Relaxed structures: Pnnm CuSe2(010) on R-3c InF3(01-12)

3 cells of CuSe2(010) on 2 of InF3(01-12), with [100] along [2-1-10]; the film is strained by +2.5% and +1.5% in the plane and −2.3% along its normal. The learned potential PET-MAD placed the film on the substrate, for up to three pairs of terminations. DFT then relaxed up to 6 Å on each side of the interface, with the rest of the substrate held and the rest of the film rigid, and the same atoms of each slab alone.

The interface (12 Cu, 60 F, 20 In and 24 Se atoms), relaxed in r2SCAN+rVV10:
116
Lattice="5.0827 0 0 0 11.4923 0 0 0 44.8" pbc="T T F"
F 1.65 5.462 7.147
F 1.65 11.208 7.147
F 3.549 3.515 8.318
F 3.549 9.261 8.318
F 4.266 0.676 8.407
F 4.266 6.422 8.407
In 2.543 5.303 8.871
In 2.543 11.05 8.871
In 5.052 2.406 9.118
In 5.052 8.152 9.118
F 1.706 1.412 9.526
F 1.706 7.158 9.526
F 0.923 4.131 9.597
F 0.923 9.877 9.597
F 3.249 5.039 10.838
F 3.249 10.785 10.838
F 4.193 2.148 10.962
F 4.193 7.894 10.962
F 0.872 0.093 12.196
F 1.653 2.967 12.201
F 0.872 5.84 12.196
F 1.653 8.713 12.201
In 0 1.875 12.801
In 2.541 4.748 12.801
In 0 7.622 12.801
In 2.541 10.495 12.801
F 3.409 0.795 13.401
F 4.215 3.668 13.401
F 3.409 6.541 13.401
F 4.215 9.414 13.401
F 0.805 1.563 14.694
F 1.736 4.436 14.694
F 0.805 7.309 14.694
F 1.736 10.182 14.694
F 3.409 2.33 15.986
F 4.215 5.204 15.986
F 3.409 8.077 15.986
F 4.215 10.95 15.986
In 0 1.25 16.586
In 2.541 4.123 16.586
In 0 6.996 16.586
In 2.541 9.87 16.586
F 1.673 0.17 17.186
F 0.868 3.043 17.186
F 1.673 5.916 17.186
F 0.868 8.789 17.186
F 4.277 0.938 18.478
F 3.347 3.811 18.478
F 4.277 6.684 18.478
F 3.347 9.557 18.478
F 1.673 1.705 19.77
F 0.868 4.579 19.77
F 1.673 7.452 19.77
F 0.868 10.325 19.77
In 2.549 9.245 20.336
In 5.081 0.624 20.375
In 2.544 3.496 20.353
In 0.007 6.365 20.385
F 4.229 2.439 20.939
F 3.395 5.302 20.938
F 3.395 11.04 20.927
F 4.196 8.142 20.98
F 1.741 8.945 22.199
F 0.713 0.335 22.286
F 1.789 3.305 22.268
F 0.638 6.037 22.353
F 3.366 1.157 23.419
F 4.232 9.806 23.541
F 3.303 6.879 23.845
F 4.12 4.125 23.936
In 2.525 8.796 24.093
In 4.981 0.119 24.217
In 2.478 2.879 24.166
In 5.081 5.906 24.335
F 0.607 2.036 24.485
F 0.734 7.849 24.472
F 1.789 10.702 24.548
F 1.649 4.71 24.859
F 2.822 1.964 25.97
F 2.93 8.701 26.096
Se 0.214 10.98 26.876
Se 0.217 6.663 27.03
Se 0.288 3.239 27.224
Cu 1.774 1.291 27.731
Cu 2.113 8.926 27.876
Cu 1.76 5.01 28.044
Se 3.434 11.017 28.327
Se 3.414 6.772 28.428
Se 3.499 3.214 28.579
Se 0.979 8.916 29.957
Se 0.885 1.249 30.116
Se 0.813 5.081 30.287
Cu 4.401 10.854 30.74
Cu 4.353 6.99 30.803
Cu 4.334 3.165 30.9
Se 2.836 8.93 31.4
Se 2.741 1.24 31.522
Se 2.726 5.094 31.602
Se 0.208 3.17 33.163
Se 0.208 7.001 33.163
Se 0.208 10.832 33.163
Cu 1.785 1.26 33.894
Cu 1.785 5.091 33.894
Cu 1.785 8.922 33.894
Se 3.365 3.175 34.496
Se 3.365 7.006 34.496
Se 3.365 10.837 34.496
Se 0.942 1.257 36.394
Se 0.942 5.088 36.394
Se 0.942 8.919 36.394
Cu 4.323 3.173 36.732
Cu 4.323 7.003 36.732
Cu 4.323 10.834 36.732
Se 2.967 1.259 37.622
Se 2.967 5.09 37.622
Se 2.967 8.92 37.622

The strained slab of Pnnm CuSe2(010) alone (12 Cu and 24 Se atoms), relaxed in r2SCAN+rVV10:
36
Lattice="5.0827 0 0 0 11.4923 0 0 0 24" pbc="T T F"
Se 0.447 3.211 6.729
Se 0.448 7.043 6.729
Se 0.449 10.873 6.729
Cu 1.811 1.296 7.598
Cu 1.81 5.127 7.598
Cu 1.812 8.958 7.599
Se 3.497 3.212 7.952
Se 3.498 7.042 7.953
Se 3.499 10.873 7.953
Se 0.836 1.295 9.837
Se 0.836 5.126 9.837
Se 0.837 8.956 9.837
Cu 4.339 3.21 10.47
Cu 4.34 7.041 10.47
Cu 4.34 10.872 10.47
Se 2.753 1.296 11.174
Se 2.753 5.126 11.174
Se 2.753 8.957 11.174
Se 0.222 3.208 12.83
Se 0.222 7.039 12.83
Se 0.222 10.869 12.83
Cu 1.799 1.298 13.562
Cu 1.799 5.129 13.562
Cu 1.799 8.96 13.562
Se 3.379 3.213 14.164
Se 3.379 7.044 14.164
Se 3.379 10.874 14.164
Se 0.956 1.295 16.062
Se 0.956 5.126 16.062
Se 0.956 8.957 16.062
Cu 4.337 3.211 16.399
Cu 4.337 7.041 16.399
Cu 4.337 10.872 16.399
Se 2.981 1.297 17.289
Se 2.981 5.127 17.289
Se 2.981 8.958 17.289
